Relaxed structures from a DFT study of the aqueous oxidation of the Si-H bond of Si(GeH3)(SiH3)(OH)-H (a cluster model of SiGe) by peracetic acid; 3 further explicit waters

They can include metastable forms and fragments. Learned potentials proposed many of the starting structures.

The reactants' complex (2 C, 1 Ge, 18 H, 7 O and 2 Si atoms, singlet), relaxed in B3LYP-D4 in a continuum of water:
30
pbc="F F F"
O 0.873 -0.395 1.846
Si 1.119 -1.779 0.942
Si -0.731 -3.201 1.232
Ge 1.394 -1.274 -1.385
H 2.346 -2.475 1.425
O -1.46 0.481 2.656
O -2.195 -0.012 1.533
C -2.058 0.746 0.42
C -2.831 0.161 -0.719
O -1.364 1.742 0.383
O -0.371 2.755 -2.009
O 2.231 1.779 1.309
O 2.268 2.447 -1.323
H 1.42 0.424 1.628
H -0.305 -4.593 0.924
H -1.837 -2.839 0.31
H -1.238 -3.158 2.629
H 2.744 -0.589 -1.687
H 1.341 -2.584 -2.204
H 0.263 -0.354 -1.884
H -0.529 0.148 2.445
H -2.102 -0.284 -1.416
H -3.535 -0.61 -0.387
H -3.357 0.972 -1.243
H -0.813 2.398 -1.207
H -0.614 2.142 -2.719
H 3.159 1.717 1.582
H 2.258 2.014 0.343
H 1.328 2.546 -1.618
H 2.598 1.673 -1.807

The products' complex (2 C, 1 Ge, 18 H, 7 O and 2 Si atoms, singlet), relaxed in B3LYP-D4 in a continuum of water:
30
pbc="F F F"
O -2.467 -0.487 1.545
Si -1.051 -1.208 1.086
Si -1.238 -3.503 1.54
Ge 0.799 -0.149 2.202
H 1.276 -1.092 -2.924
O -0.827 -1.078 -0.563
O -0.296 1.575 -0.952
C 0.823 2.1 -0.892
C 1.138 3.261 0.002
O 1.837 1.676 -1.605
O -2.322 2.133 0.863
O 1.454 -0.203 -3.33
O 0.94 -2.543 -2.052
H -2.506 0.494 1.389
H -2.333 -4.123 0.745
H -1.519 -3.715 2.985
H 0.038 -4.187 1.203
H 0.457 1.3 2.609
H 2.054 -0.103 1.302
H 1.181 -0.911 3.491
H -0.598 -0.175 -0.89
H 1.567 4.08 -0.594
H 0.24 3.601 0.529
H 1.901 2.948 0.731
H -1.587 2.065 0.21
H -1.969 2.685 1.578
H 0.688 -0.023 -3.897
H 1.6 0.909 -2.242
H 0.25 -2.134 -1.478
H 0.469 -3.195 -2.592

An intermediate (2 C, 1 Ge, 18 H, 7 O and 2 Si atoms, singlet), relaxed in B3LYP-D4 in a continuum of water:
30
pbc="F F F"
O 2.314 0.633 -1.485
Si 0.683 0.585 -0.74
Si 0.303 2.904 -0.643
Ge 1.387 -0.41 1.346
H 0.201 -0.197 -1.911
O -1.211 0.207 -0.298
O -1.581 0.568 1.045
C -2.677 1.341 1.113
C -2.976 1.714 2.536
O -3.319 1.692 0.142
O 2.801 -1.964 -1.811
O -1.249 -2.467 -0.425
O 0.665 -3.277 -1.823
H 3.005 1.081 -0.974
H 1.581 3.654 -0.466
H -0.6 3.317 0.466
H -0.313 3.398 -1.909
H 1.351 0.606 2.517
H 0.538 -1.618 1.811
H 2.855 -0.907 1.276
H 2.696 -0.971 -1.705
H -2.76 2.788 2.656
H -2.371 1.141 3.25
H -4.047 1.557 2.729
H -1.287 -1.469 -0.355
H 1.541 -2.685 -1.792
H -1.111 -2.777 0.485
H 3.349 -2.248 -1.063
H -0.121 -2.892 -1.225
H 0.354 -3.305 -2.745

An intermediate (2 C, 1 Ge, 18 H, 7 O and 2 Si atoms, singlet), relaxed in B3LYP-D4 in a continuum of water:
30
pbc="F F F"
O 2.448 0.728 1.269
Si 0.75 0.55 -0.459
Si 2.097 -1.248 -1.132
Ge 1.532 2.755 -0.941
H -0.022 0.432 0.796
O -0.506 0.256 -1.663
O -1.548 1.255 -1.542
C -2.732 0.728 -1.166
C -3.788 1.789 -1.105
O -2.894 -0.45 -0.919
O 2.077 -1.377 2.891
O -1.113 -2.558 -0.371
O -0.384 -2.374 2.267
H 2.367 -0.033 1.907
H 3.47 -0.741 -1.393
H 2.174 -2.279 -0.067
H 1.592 -1.881 -2.378
H 1.133 3.748 0.172
H 3.071 2.77 -1.052
H 0.955 3.276 -2.275
H -1.071 -1.832 2.684
H -4.211 1.794 -0.089
H -4.589 1.516 -1.808
H -3.393 2.781 -1.353
H 2.027 -1.145 3.83
H 1.18 -1.734 2.663
H -1.644 -1.776 -0.639
H -1.72 -3.308 -0.459
H 3.385 0.771 1.021
H -0.641 -2.413 1.31
